Relaxed structures: Fm-3m ZrN(100) on Fm-3m TaN(100)

1 cell of ZrN(100) on 1 of TaN(100), with [01-1] along [011]; the film is strained by −4.2% and −4.2% in the plane and +1.4% along its normal. The learned potential PET-MAD placed the film on the substrate, for up to three pairs of terminations. DFT then relaxed up to 6 Å on each side of the interface, with the rest of the substrate held and the rest of the film rigid, and the same atoms of each slab alone.

The strained slab of Fm-3m ZrN(100) alone (6 N and 6 Zr atoms), relaxed in r2SCAN+rVV10:
12
Lattice="3.1032 0 0 0 3.1032 0 0 0 25.6" pbc="T T F"
N 2.898 3.031 6.88
Zr 1.347 1.479 7.095
N 1.347 1.479 9.337
Zr 2.898 3.03 9.31
Zr 1.346 1.479 11.64
N 2.898 3.03 11.64
N 1.346 1.479 13.961
Zr 2.898 3.03 13.961
Zr 1.345 1.477 16.263
N 2.899 3.029 16.301
Zr 2.899 3.03 18.488
N 1.349 1.48 18.731
